Relaxed point defects in SrKSiTe3 (Cmcm)

Each is one defect in a periodic cell, named by the atoms that it adds and removes. Nearby atoms may have rearranged, and its site needn't be the most stable one. Unless it was free, the lattice is the bulk crystal's, which may come from another functional.

Si in place of one K atom (K11Si13Sr12Te36, charge +2, atomic moments summing to 0.5 μB), relaxed in r2SCAN:
72
Lattice="-13.4234 0 0 -6.7117 11.7866 0 0 0 -17.8654" pbc="T T T"
Sr -8.987 0.03 -17.86
Sr -4.493 0.068 -17.856
Sr -2.271 3.885 -17.844
Si -0.029 0.026 -16.672
Si -6.645 3.924 -16.736
Si -13.505 7.889 -16.736
Te -11.396 1.258 -15.888
Te -8.835 5.229 -15.896
Te -4.677 5.193 -15.864
Te -15.497 9.077 -15.862
Te -6.71 9.424 -15.854
Te -2.106 1.206 -15.846
Te -6.766 1.596 -15.824
Te -13.286 5.534 -15.765
Te -11.344 8.882 -15.794
Si -10.987 6.469 -14.652
K -9.226 2.724 -13.358
K -17.77 10.488 -13.359
K -4.346 2.567 -13.345
K -15.794 6.545 -13.3
K -9.025 10.354 -13.312
Te -13.358 5.485 -10.987
Te -11.339 1.207 -10.872
Te -2.045 1.196 -10.898
Te -6.765 1.563 -10.949
Te -4.646 5.142 -10.894
Te -8.737 5.204 -10.938
Te -11.358 9.017 -10.943
Te -15.448 9.087 -10.873
Te -6.665 9.395 -10.906
Si -6.727 3.944 -10.1
Si -13.403 7.835 -10.103
Si -20.116 11.781 -10.096
Sr -4.497 0 -8.964
Sr -8.939 0.015 -8.884
Sr -15.624 3.923 -8.946
Sr -11.15 3.938 -8.942
Sr -4.467 7.842 -8.902
Sr -8.91 7.876 -8.913
Si -13.416 0.015 -7.75
Si -6.705 3.932 -7.752
Si -13.402 7.852 -7.753
Te -4.634 2.708 -6.993
Te -15.459 6.635 -6.959
Te -11.339 6.644 -6.973
Te -8.779 10.606 -6.97
Te -13.402 2.402 -6.935
Te -8.764 2.723 -6.948
Te -6.696 6.312 -6.911
Te -13.41 10.23 -6.921
Te -18.088 10.562 -6.941
K -11.075 1.366 -4.471
K -2.385 1.38 -4.501
K -9.1 5.288 -4.503
K -4.306 5.269 -4.505
K -15.8 9.215 -4.454
K -11.031 9.224 -4.481
Te -13.471 2.417 -1.999
Te -8.757 2.718 -1.989
Te -4.649 2.732 -1.957
Te -6.694 6.336 -2.049
Te -18.105 10.61 -1.957
Te -15.478 6.615 -1.912
Te -11.337 6.664 -1.94
Te -13.421 10.248 -1.949
Te -8.825 10.643 -1.949
Si -0.031 0.038 -1.156
Si -6.721 3.964 -1.225
Si -13.414 7.85 -1.212
Sr -11.174 3.886 -0.087
Sr -8.863 7.91 -0.089
Sr -4.495 7.894 -0.02

Si in place of one K atom (K11Si13Sr12Te36, charge -2, atomic moments summing to 0.4 μB), relaxed in r2SCAN:
72
Lattice="-13.4234 0 0 -6.7117 11.7866 0 0 0 -17.8654" pbc="T T T"
Sr -11.319 11.747 -17.852
Sr -9.082 7.891 -17.748
Sr -11.413 4.139 -17.55
Si -13.719 7.44 -16.786
Si -6.798 3.862 -16.692
Si -6.717 11.766 -16.716
Te -4.649 4.969 -16.05
Te -2.064 1.24 -16.033
Te -14.203 5.112 -15.965
Te -15.508 9.073 -16.019
Te -11.387 1.177 -15.859
Te -8.778 5.172 -15.869
Si -11.587 7.244 -15.923
Te -6.629 9.377 -15.917
Te -6.809 1.473 -15.841
Te -10.974 9.647 -15.476
K -4.204 2.669 -13.464
K -9.168 2.746 -13.4
K -13.546 7.798 -13.414
K -17.62 10.227 -13.445
K -8.663 10.509 -13.3
Te -6.649 1.542 -10.897
Te -11.282 1.18 -10.844
Te -2.001 1.189 -10.794
Te -8.729 5.12 -10.821
Te -4.603 5.12 -10.834
Te -13.343 5.468 -10.786
Te -11.356 9.086 -10.803
Te -6.56 9.374 -10.822
Te -15.459 9.024 -10.725
Si -6.664 3.922 -10.04
Si -20.051 11.771 -10.036
Si -13.364 7.832 -9.938
Sr -15.6 3.935 -8.888
Sr -11.118 3.913 -8.862
Sr -8.907 7.851 -8.946
Sr -15.58 11.784 -8.884
Sr -11.163 11.775 -8.857
Sr -4.43 7.769 -8.817
Si -6.682 3.898 -7.698
Si -20.081 11.77 -7.692
Si -13.383 7.843 -7.607
Te -13.374 2.365 -6.861
Te -8.721 2.669 -6.863
Te -4.59 2.717 -6.911
Te -6.754 6.288 -6.87
Te -11.274 6.662 -6.89
Te -8.717 10.541 -6.913
Te -18.009 10.556 -6.928
Te -15.429 6.59 -6.83
Te -13.399 10.24 -6.805
K -10.996 1.281 -4.401
K -2.356 1.351 -4.423
K -9.184 5.245 -4.385
K -4.542 5.231 -4.408
K -15.854 9.2 -4.437
K -11.055 9.203 -4.353
Te -5.032 2.496 -2.174
Te -15.678 6.54 -2.2
Te -13.362 2.357 -2.035
Te -6.85 6.279 -1.951
Te -11.491 6.564 -2.033
Te -13.534 10.115 -1.965
Te -18.133 10.472 -1.984
Te -8.84 10.596 -1.949
Te -9.112 2.811 -1.844
Si -6.928 3.865 -1.167
Si -13.621 7.673 -1.249
Si -6.724 11.765 -1.198
Sr -2.504 3.715 -0.377
Sr -9.031 0.014 -0.025
Sr -4.499 7.735 0.001

Si in place of one Sr atom (K12Si13Sr11Te36, charge +2), loosely relaxed in r2SCAN:
72
Lattice="-13.4234 0 0 -6.7117 11.7866 0 0 0 -17.8654" pbc="T T T"
Sr -4.558 7.711 -17.854
Sr -8.923 7.86 -17.767
Si -6.845 3.706 -16.699
Si -13.491 8.13 -16.713
Si -19.918 11.761 -16.705
Te -10.924 1.055 -16.183
Te -15.566 9.547 -16.167
Te -7.012 1.21 -16.095
Te -1.725 1.345 -15.88
Te -4.706 4.791 -15.917
Te -8.809 5.059 -15.887
Te -13.645 5.747 -15.893
Te -11.365 9.169 -15.866
Te -6.624 9.402 -15.833
K -11.098 6.519 -13.357
K -4.302 2.468 -13.272
K -9.077 2.57 -13.306
K -9.026 10.449 -13.34
K -17.725 10.463 -13.291
K -15.891 6.447 -13.25
Te -11.37 1.229 -10.911
Te -2.058 1.211 -10.886
Te -6.727 1.531 -10.934
Te -8.78 5.146 -10.9
Te -4.662 5.113 -10.895
Te -13.424 5.47 -10.932
Te -15.489 9.071 -10.914
Te -11.366 9.077 -10.91
Te -6.696 9.399 -10.937
Si -6.732 3.918 -10.102
Si -13.423 7.859 -10.117
Si -20.13 11.782 -10.11
Sr -15.653 3.925 -8.92
Sr -11.19 3.932 -8.929
Sr -4.483 7.838 -8.936
Sr -8.943 7.864 -8.947
Sr -15.673 11.785 -8.936
Sr -11.198 11.782 -8.933
Si 0 0.002 -7.759
Si -13.446 7.865 -7.765
Si -6.712 3.918 -7.75
Te -4.651 2.702 -6.962
Te -15.492 6.64 -6.96
Te -11.374 6.666 -6.983
Te -18.086 10.551 -6.966
Te -8.772 10.573 -6.977
Te -13.414 2.383 -6.928
Te -8.775 2.706 -6.948
Te -6.727 6.306 -6.93
Te -13.444 10.251 -6.933
K -11.023 1.316 -4.577
K -9.203 5.321 -4.62
K -15.802 9.224 -4.565
K -11.021 9.3 -4.604
K -2.33 1.34 -4.528
K -4.395 5.261 -4.514
Te -13.343 2.393 -2.039
Te -4.652 2.637 -1.996
Te -6.957 6.038 -1.989
Te -15.525 6.737 -1.984
Te -8.443 10.462 -1.993
Te -11.41 6.997 -1.943
Te -13.739 10.575 -1.784
Te -8.869 2.256 -1.708
Te -17.633 10.737 -1.684
Si -13.207 0.038 -1.164
Si -6.789 3.665 -1.16
Si -13.554 8.088 -1.174
Sr -15.637 3.948 -0.101
Si -8.939 0.009 -0.004
Sr -4.272 0 -0.015
Sr -11.269 4.075 -0.006

Si in place of one Sr atom (K12Si13Sr11Te36, charge -2), loosely relaxed in r2SCAN:
72
Lattice="-13.4234 0 0 -6.7117 11.7866 0 0 0 -17.8654" pbc="T T T"
Sr -11.191 3.877 -17.776
Sr -2.317 3.884 -17.832
Si -13.436 7.873 -16.757
Si -6.716 3.921 -16.699
Te -10.767 1.065 -16.171
Si -13.375 0.047 -16.112
Te -2.469 1.279 -15.985
Te -6.786 1.52 -15.998
Te -11.332 9.02 -15.962
Te -15.404 9.254 -16.048
Te -8.765 5.156 -15.902
Te -4.686 5.211 -15.939
Te -13.487 5.486 -15.863
Te -6.685 9.129 -15.912
K -4.444 2.613 -13.551
K -15.848 6.649 -13.564
K -17.876 10.495 -13.636
K -8.954 10.536 -13.642
K -9.024 2.555 -13.519
K -11.04 6.525 -13.496
Te -13.437 5.493 -10.972
Te -6.709 9.417 -10.958
Te -11.361 1.205 -10.909
Te -2.077 1.204 -10.903
Te -6.707 1.552 -10.945
Te -8.794 5.125 -10.904
Te -4.653 5.141 -10.915
Te -15.503 9.076 -10.909
Te -11.359 9.073 -10.922
Si -0.008 0.004 -10.11
Si -6.716 3.933 -10.112
Si -13.427 7.87 -10.122
Sr -15.659 3.932 -8.957
Sr -8.943 7.864 -8.958
Sr -8.941 0.002 -8.939
Sr -11.215 3.924 -8.944
Sr -4.494 7.857 -8.943
Sr -11.202 11.772 -8.936
Si -6.717 3.919 -7.761
Si -13.428 7.859 -7.77
Si -6.722 11.783 -7.757
Te -8.79 2.714 -6.963
Te -4.643 2.712 -6.975
Te -15.496 6.65 -6.976
Te -11.356 6.652 -6.977
Te -18.072 10.586 -6.955
Te -8.786 10.572 -6.958
Te -13.443 2.378 -6.911
Te -6.729 6.302 -6.926
Te -13.435 10.229 -6.912
K -9.113 5.205 -4.395
K -4.324 5.234 -4.434
K -15.886 9.211 -4.36
K -2.281 1.302 -4.293
K -11.14 1.376 -4.321
K -10.985 9.172 -4.339
Te -6.727 6.268 -2.071
Te -13.46 10.156 -2.115
Te -4.697 2.679 -2.039
Te -11.33 6.537 -1.969
Te -15.484 6.568 -2.007
Te -8.805 2.6 -1.861
Te -13.438 2.374 -1.81
Te -8.576 10.575 -1.848
Te -17.835 10.862 -1.664
Si -13.408 7.816 -1.253
Si -6.728 3.899 -1.185
Si -13.343 0.053 -0.692
Si -8.969 0.248 -0.075
Sr -11.299 11.715 -0.087
Sr -8.899 7.834 -0.021
Sr -17.841 7.95 -0.033

Si in place of one Sr atom (K12Si13Sr11Te36, charge +1, atomic moments summing to 0.6 μB), loosely relaxed in r2SCAN:
72
Lattice="-13.4234 0 0 -6.7117 11.7866 0 0 0 -17.8654" pbc="T T T"
Sr -4.512 7.773 -17.858
Sr -8.923 7.863 -17.776
Si -6.794 3.763 -16.694
Si -13.475 8.051 -16.705
Si -19.962 11.774 -16.706
Te -11.006 1.079 -16.133
Te -15.533 9.425 -16.096
Te -6.944 1.306 -16.033
Te -1.814 1.31 -15.892
Te -4.671 4.902 -15.925
Te -8.788 5.085 -15.886
Te -13.577 5.656 -15.891
Te -11.36 9.134 -15.861
Te -6.634 9.406 -15.835
K -4.345 2.467 -13.363
K -9.064 2.562 -13.362
K -11.093 6.505 -13.388
K -9.034 10.458 -13.376
K -15.889 6.494 -13.344
K -17.709 10.474 -13.346
Te -11.371 1.232 -10.906
Te -2.067 1.213 -10.885
Te -6.726 1.529 -10.932
Te -8.781 5.142 -10.901
Te -4.652 5.11 -10.894
Te -13.439 5.476 -10.939
Te -15.496 9.068 -10.903
Te -11.368 9.076 -10.911
Te -6.69 9.404 -10.945
Si -6.727 3.917 -10.106
Si -13.427 7.861 -10.115
Si -20.133 11.785 -10.11
Sr -8.943 7.867 -8.955
Sr -8.964 -0.001 -8.938
Sr -15.653 3.924 -8.917
Sr -11.198 3.94 -8.932
Sr -4.486 7.831 -8.933
Sr -11.201 11.781 -8.932
Si -6.719 3.921 -7.754
Si -13.442 7.865 -7.762
Si -6.709 11.782 -7.759
Te -8.784 2.711 -6.962
Te -4.655 2.708 -6.964
Te -15.492 6.641 -6.96
Te -11.364 6.673 -6.981
Te -18.08 10.546 -6.969
Te -8.776 10.572 -6.977
Te -13.414 2.376 -6.924
Te -6.742 6.307 -6.929
Te -13.447 10.253 -6.937
K -11.011 1.312 -4.531
K -2.342 1.332 -4.49
K -9.2 5.286 -4.525
K -4.4 5.276 -4.479
K -15.792 9.233 -4.51
K -11.069 9.31 -4.507
Te -13.36 2.392 -2.042
Te -4.657 2.653 -1.998
Te -6.885 6.127 -1.981
Te -15.5 6.711 -1.986
Te -8.53 10.489 -1.98
Te -11.379 6.881 -1.937
Te -8.836 2.362 -1.758
Te -13.656 10.48 -1.847
Te -17.718 10.717 -1.744
Si -13.252 0.027 -1.172
Si -6.774 3.74 -1.162
Si -13.502 8.032 -1.174
Sr -15.637 3.94 -0.093
Si -8.973 0.001 -0.004
Sr -11.234 4.022 -0.007
Sr -11.069 11.783 -0.006

Si in place of one Sr atom (K12Si13Sr11Te36, charge -1, atomic moments summing to 0.5 μB), loosely relaxed in r2SCAN:
72
Lattice="-13.4234 0 0 -6.7117 11.7866 0 0 0 -17.8654" pbc="T T T"
Sr -11.202 3.908 -17.8
Sr -2.286 3.904 -17.837
Si -6.726 3.901 -16.667
Si -13.442 7.901 -16.739
Si -13.366 0.008 -16.447
Te -10.931 1.06 -16.13
Te -6.789 1.495 -15.951
Te -15.433 9.264 -16.033
Te -2.234 1.24 -15.941
Te -8.774 5.155 -15.889
Te -4.679 5.176 -15.917
Te -13.486 5.51 -15.864
Te -11.333 9.04 -15.937
Te -6.678 9.267 -15.874
K -9.046 2.562 -13.471
K -4.391 2.573 -13.513
K -11.054 6.508 -13.459
K -15.829 6.624 -13.505
K -17.765 10.446 -13.508
K -9.049 10.464 -13.515
Te -13.442 5.487 -10.967
Te -6.709 9.412 -10.953
Te -11.363 1.208 -10.913
Te -2.075 1.208 -10.902
Te -6.706 1.551 -10.942
Te -8.788 5.134 -10.9
Te -4.653 5.145 -10.915
Te -15.502 9.079 -10.898
Te -11.363 9.074 -10.913
Si -0.007 0.003 -10.112
Si -6.714 3.934 -10.113
Si -13.429 7.864 -10.121
Sr -2.242 3.934 -8.953
Sr -8.943 0.007 -8.938
Sr -11.213 3.926 -8.946
Sr -8.944 7.862 -8.948
Sr -4.496 7.855 -8.934
Sr -11.199 11.778 -8.935
Si -6.717 3.926 -7.76
Si -13.429 7.855 -7.768
Si -6.721 11.785 -7.759
Te -8.788 2.715 -6.969
Te -4.648 2.715 -6.974
Te -15.495 6.645 -6.978
Te -11.359 6.648 -6.978
Te -18.073 10.583 -6.96
Te -8.783 10.569 -6.966
Te -13.446 2.384 -6.928
Te -6.73 6.305 -6.917
Te -13.434 10.232 -6.925
K -2.344 1.321 -4.38
K -11.088 1.378 -4.4
K -9.12 5.217 -4.41
K -4.338 5.243 -4.44
K -15.833 9.206 -4.406
K -11.05 9.186 -4.388
Te -4.677 2.683 -1.99
Te -6.747 6.245 -2.026
Te -15.477 6.592 -1.986
Te -13.475 10.223 -2.044
Te -13.44 2.395 -1.914
Te -11.331 6.597 -1.949
Te -8.609 10.553 -1.931
Te -8.809 2.567 -1.825
Te -17.809 10.828 -1.729
Si -13.416 7.86 -1.227
Si -6.735 3.872 -1.147
Si -13.339 0.041 -0.961
Si -9.028 0.191 -0.029
Sr -8.905 7.845 0
Sr -17.851 7.922 -0.024
Sr -11.25 11.739 -0.043

Si in place of one Te atom (K12Si13Sr12Te35, charge +2), loosely relaxed in r2SCAN:
72
Lattice="-13.4234 0 0 -6.7117 11.7866 0 0 0 -17.8654" pbc="T T T"
Sr -4.447 0.045 -17.847
Sr -11.001 4.145 -17.82
Sr -8.925 7.882 -17.846
Si -11.803 0.949 -17.692
Sr -15.649 4.052 -17.748
Sr -17.864 7.817 -17.703
Si -7.025 11.628 -16.841
Si -13.374 7.942 -16.678
Si -6.641 3.977 -16.64
Te -11.305 9.132 -15.893
Te -15.446 9.177 -15.882
Te -2.049 1.285 -15.807
Te -6.661 1.592 -15.803
Te -8.69 5.201 -15.82
Te -4.602 5.159 -15.759
Te -13.352 5.548 -15.843
Te -6.708 9.416 -15.753
K -8.95 2.636 -13.268
K -15.724 6.509 -13.317
K -10.994 6.554 -13.312
K -9.124 10.461 -13.27
K -4.291 2.597 -13.244
K -17.732 10.228 -13.21
Te -11.343 1.147 -10.955
Te -13.395 5.435 -10.951
Te -2.027 1.224 -10.858
Te -6.67 1.55 -10.898
Te -8.768 5.143 -10.876
Te -4.646 5.182 -10.87
Te -15.475 9.04 -10.856
Te -11.361 9.061 -10.872
Te -6.738 9.37 -10.886
Si -6.695 3.945 -10.089
Si -13.408 7.812 -10.107
Si -20.118 11.761 -10.083
Sr -11.195 3.854 -8.965
Sr -15.649 3.945 -8.925
Sr -8.963 7.821 -8.901
Sr -4.486 7.863 -8.878
Sr -15.638 11.785 -8.935
Sr -11.161 11.774 -8.918
Si -13.425 7.806 -7.762
Si -6.719 3.949 -7.742
Si -20.119 11.778 -7.725
Te -8.772 2.717 -6.964
Te -4.656 2.726 -6.982
Te -11.389 6.529 -6.996
Te -13.429 10.212 -6.976
Te -8.748 10.536 -6.955
Te -13.441 2.372 -6.882
Te -6.713 6.324 -6.89
Te -15.488 6.625 -6.94
Te -18.046 10.591 -6.908
K -11.197 9.046 -4.695
K -2.572 1.326 -4.646
K -10.989 1.436 -4.539
K -9.045 5.322 -4.504
K -4.322 5.289 -4.507
K -15.738 9.189 -4.541
Te -9.139 10.381 -2.332
Te -13.39 10.278 -2.063
Te -6.649 6.388 -1.951
Te -11.365 6.669 -1.97
Te -8.689 2.809 -1.943
Te -4.551 2.776 -1.912
Te -15.498 6.722 -1.918
Te -13.35 2.2 -1.637
Te -18.22 10.733 -1.611
Si -7.266 11.47 -1.258
Si -13.415 7.913 -1.162
Si -6.615 4.005 -1.129
Sr -8.653 0.09 -0.029

Si in place of one Te atom (K12Si13Sr12Te35, charge -2), relaxed in r2SCAN:
72
Lattice="-13.4234 0 0 -6.7117 11.7866 0 0 0 -17.8654" pbc="T T T"
Sr -15.634 11.775 -17.855
Sr -11.315 4.036 -17.759
Sr -15.526 4.074 -17.751
Sr -17.848 7.864 -17.845
Sr -9.034 7.865 -17.826
Si -6.707 3.956 -16.668
Si -6.718 11.781 -16.706
Si -13.421 7.466 -16.57
Te -15.475 9.098 -15.967
Te -11.364 1.19 -15.92
Te -2.075 1.199 -15.939
Te -8.785 5.145 -15.882
Te -4.647 5.163 -15.869
Si -13.386 5.36 -15.855
Te -11.407 9.127 -15.949
Te -6.716 9.392 -15.893
Te -6.695 1.564 -15.846
K -15.583 6.518 -13.637
K -11.222 6.53 -13.631
K -9.135 2.601 -13.471
K -4.265 2.601 -13.471
K -17.683 10.36 -13.537
K -9.158 10.377 -13.537
Te -6.708 9.406 -10.964
Te -11.354 1.194 -10.902
Te -2.071 1.198 -10.897
Te -6.706 1.558 -10.946
Te -8.782 5.141 -10.9
Te -4.641 5.142 -10.903
Te -13.416 5.472 -10.921
Te -15.49 9.062 -10.892
Te -11.36 9.059 -10.894
Si -6.71 3.941 -10.109
Si -13.425 7.852 -10.101
Si -6.712 11.778 -10.114
Sr -8.935 0.002 -8.94
Sr -15.651 3.934 -8.939
Sr -11.197 3.923 -8.939
Sr -8.938 7.86 -8.945
Sr -4.487 7.851 -8.943
Sr -11.2 11.777 -8.937
Si -6.712 3.929 -7.757
Si -13.426 7.853 -7.753
Si -6.712 11.779 -7.762
Te -8.781 2.724 -6.962
Te -4.643 2.72 -6.965
Te -15.496 6.647 -6.964
Te -11.352 6.647 -6.971
Te -18.064 10.573 -6.971
Te -8.78 10.573 -6.967
Te -13.429 2.372 -6.921
Te -6.719 6.307 -6.911
Te -13.43 10.239 -6.919
K -11.028 1.36 -4.391
K -2.416 1.358 -4.393
K -9.111 5.313 -4.367
K -4.331 5.308 -4.367
K -15.775 9.22 -4.392
K -11.095 9.208 -4.392
Te -13.435 2.378 -2.027
Te -6.726 6.348 -1.969
Te -15.498 6.668 -2.013
Te -11.366 6.658 -2.007
Te -13.436 10.267 -2.003
Te -18.068 10.57 -1.976
Te -8.771 10.557 -1.986
Te -8.8 2.764 -1.913
Te -4.609 2.777 -1.903
Si -0.003 0.001 -1.196
Si -6.711 3.953 -1.155
Si -13.431 7.847 -1.05
Sr -11.211 11.77 -0.013

Si in place of one Te atom (K12Si13Sr12Te35, charge +1, atomic moments summing to 0.5 μB), relaxed in r2SCAN:
72
Lattice="-13.4234 0 0 -6.7117 11.7866 0 0 0 -17.8654" pbc="T T T"
Sr -4.442 0.049 -17.826
Si -11.794 0.936 -17.755
Sr -11.015 4.103 -17.825
Sr -15.607 4.018 -17.742
Sr -17.849 7.854 -17.709
Si -7.021 11.602 -17.041
Si -6.639 3.996 -16.637
Si -13.364 7.929 -16.649
Te -2.01 1.244 -15.865
Te -11.297 9.127 -15.873
Te -6.668 1.61 -15.795
Te -8.692 5.215 -15.826
Te -4.586 5.167 -15.766
Te -13.341 5.54 -15.809
Te -15.421 9.169 -15.839
Te -6.718 9.424 -15.825
K -4.267 2.579 -13.307
K -8.943 2.667 -13.302
K -15.728 6.522 -13.347
K -10.986 6.567 -13.334
K -17.76 10.258 -13.292
K -9.079 10.466 -13.337
Te -11.348 1.16 -10.95
Te -6.667 1.551 -10.895
Te -8.764 5.143 -10.853
Te -4.64 5.163 -10.862
Te -13.4 5.449 -10.939
Te -15.485 9.053 -10.86
Te -11.361 9.072 -10.865
Te -6.727 9.375 -10.892
Te -2.043 1.214 -10.848
Si -6.691 3.938 -10.069
Si -13.415 7.83 -10.105
Si -20.121 11.765 -10.084
Sr -11.197 3.862 -8.953
Sr -8.935 0.007 -8.932
Sr -15.648 3.942 -8.909
Sr -8.955 7.836 -8.896
Sr -4.484 7.861 -8.882
Sr -11.171 11.773 -8.895
Si -13.437 7.819 -7.76
Si -6.715 3.934 -7.721
Si -20.124 11.777 -7.728
Te -8.782 2.716 -6.95
Te -4.644 2.719 -6.959
Te -11.389 6.547 -7.012
Te -13.457 10.218 -6.964
Te -13.436 2.371 -6.887
Te -6.707 6.318 -6.893
Te -15.498 6.638 -6.933
Te -8.752 10.543 -6.948
Te -18.047 10.592 -6.922
K -11.273 9.009 -4.651
K -2.502 1.297 -4.521
K -9.041 5.349 -4.454
K -4.315 5.286 -4.458
K -15.793 9.221 -4.451
K -11.054 1.404 -4.414
Te -9.342 10.326 -2.279
Te -6.63 6.395 -1.953
Te -11.391 6.628 -1.962
Te -13.403 10.262 -2.023
Te -8.669 2.807 -1.95
Te -4.544 2.784 -1.891
Te -15.494 6.699 -1.9
Te -13.308 2.321 -1.632
Te -18.067 10.7 -1.607
Si -7.257 11.454 -1.506
Si -6.61 4.013 -1.128
Si -13.414 7.896 -1.139
Sr -8.683 0.083 -0.023
Sr -8.932 7.901 -0.013

Te in place of one K atom (K11Si12Sr12Te37, charge +1), relaxed in r2SCAN:
72
Lattice="-13.4234 0 0 -6.7117 11.7866 0 0 0 -17.8654" pbc="T T T"
Sr -11.102 3.906 -17.852
Sr -4.488 0.045 -17.796
Sr -2.237 3.869 -17.831
Sr -8.857 7.834 -17.838
Si -6.72 3.935 -16.693
Si -13.483 7.855 -16.69
Si -20.106 11.774 -16.674
Te -11.342 1.217 -15.895
Te -2.039 1.181 -15.851
Te -4.628 5.126 -15.914
Te -8.738 5.181 -15.881
Te -15.511 9.073 -15.907
Te -6.643 9.389 -15.854
Te -6.75 1.554 -15.835
Te -13.36 5.497 -15.728
Te -11.382 8.95 -15.74
K -4.361 2.573 -13.401
K -9.214 2.779 -13.401
K -15.943 6.566 -13.4
Te -12.125 7.13 -13.4
K -8.941 10.37 -13.4
K -17.712 10.496 -13.401
Te -13.361 5.493 -11.076
Te -11.38 8.95 -11.06
Te -2.037 1.181 -10.953
Te -6.749 1.554 -10.967
Te -11.339 1.216 -10.911
Te -4.625 5.124 -10.886
Te -8.735 5.182 -10.924
Te -15.51 9.073 -10.896
Te -6.642 9.389 -10.948
Si -6.719 3.935 -10.11
Si -13.482 7.852 -10.117
Si -20.104 11.776 -10.13
Sr -4.485 0.044 -9.007
Sr -11.101 3.904 -8.954
Sr -2.235 3.867 -8.969
Sr -8.858 7.834 -8.965
Sr -8.946 0.006 -8.929
Sr -4.468 7.828 -8.907
Si -6.686 3.908 -7.764
Si -13.383 7.823 -7.773
Si -20.128 11.785 -7.784
Te -13.408 2.39 -6.971
Te -4.615 2.683 -6.991
Te -15.43 6.59 -7.005
Te -11.303 6.64 -7.031
Te -13.38 10.212 -6.992
Te -18.076 10.565 -6.967
Te -8.8 10.585 -7.044
Te -8.738 2.689 -6.95
Te -6.692 6.287 -6.911
K -2.345 1.326 -4.469
K -11.063 1.354 -4.468
K -9.069 5.249 -4.469
K -4.306 5.229 -4.469
K -15.783 9.2 -4.47
K -10.994 9.192 -4.471
Te -13.41 2.392 -1.965
Te -8.74 2.689 -1.99
Te -6.692 6.287 -2.027
Te -18.078 10.564 -1.97
Te -4.615 2.685 -1.945
Te -15.431 6.591 -1.933
Te -11.301 6.642 -1.906
Te -13.381 10.214 -1.95
Te -8.802 10.586 -1.891
Si -13.417 -0.001 -1.155
Si -6.688 3.908 -1.174
Si -13.383 7.825 -1.169
Sr -8.947 0.007 -0.01
Sr -4.47 7.827 -0.031

Te in place of one K atom (K11Si12Sr12Te37, charge -1), relaxed in r2SCAN:
72
Lattice="-13.4234 0 0 -6.7117 11.7866 0 0 0 -17.8654" pbc="T T T"
Sr -9.002 7.86 -17.834
Sr -4.499 7.852 -17.789
Sr -11.097 3.99 -17.597
Si -6.449 3.914 -16.707
Si -13.547 8.071 -16.712
Si -20.106 11.752 -16.711
Te -2.018 1.226 -15.97
Te -4.309 5.046 -15.962
Te -11.459 9.175 -15.961
Te -11.293 1.085 -15.919
Te -6.625 1.537 -15.886
Te -8.366 5.278 -15.874
Te -15.579 9.277 -15.903
Te -6.773 9.384 -15.851
Te -13.869 5.661 -15.822
Te -11.35 5.346 -14.731
K -4.281 2.539 -13.378
K -9.232 2.754 -13.428
K -9.243 10.103 -13.37
K -17.831 10.469 -13.344
K -15.898 6.671 -13.224
Te -11.385 1.2 -10.866
Te -2.101 1.167 -10.87
Te -6.757 1.577 -10.922
Te -4.649 5.112 -10.852
Te -8.766 5.208 -10.912
Te -13.496 5.498 -10.902
Te -6.735 9.386 -10.902
Te -15.523 9.136 -10.809
Te -11.418 9.084 -10.809
Si -6.76 3.96 -10.082
Si -13.468 7.858 -10.061
Si -6.735 11.772 -10.081
Sr -11.212 3.98 -9.005
Sr -8.962 0.045 -8.881
Sr -4.537 0.002 -8.902
Sr -2.231 3.915 -8.902
Sr -4.503 7.841 -8.909
Sr -8.99 7.87 -8.918
Si -0.012 0.001 -7.731
Si -6.729 3.955 -7.734
Si -13.465 7.862 -7.714
Te -8.824 2.785 -6.955
Te -13.378 2.391 -6.918
Te -4.676 2.724 -6.934
Te -6.742 6.34 -6.895
Te -15.523 6.635 -6.919
Te -11.396 6.629 -6.94
Te -13.462 10.246 -6.866
Te -18.092 10.557 -6.946
Te -8.798 10.593 -6.937
K -10.936 1.319 -4.47
K -2.273 1.374 -4.465
K -4.36 5.308 -4.478
K -15.851 9.19 -4.479
K -11.041 9.183 -4.457
K -9.111 5.341 -4.425
Te -4.663 2.654 -2.13
Te -13.422 10.278 -2.105
Te -13.221 2.358 -2.003
Te -6.666 6.352 -1.99
Te -15.549 6.701 -1.973
Te -18.02 10.511 -1.975
Te -8.729 10.58 -1.996
Te -8.779 2.856 -1.9
Te -11.444 6.613 -1.875
Si -6.623 3.955 -1.188
Si -13.489 7.924 -1.19
Si -20.063 11.752 -1.194
Sr -15.595 3.819 -0.254
Sr -4.46 0.013 -0.067
Sr -8.894 0.077 -0.084
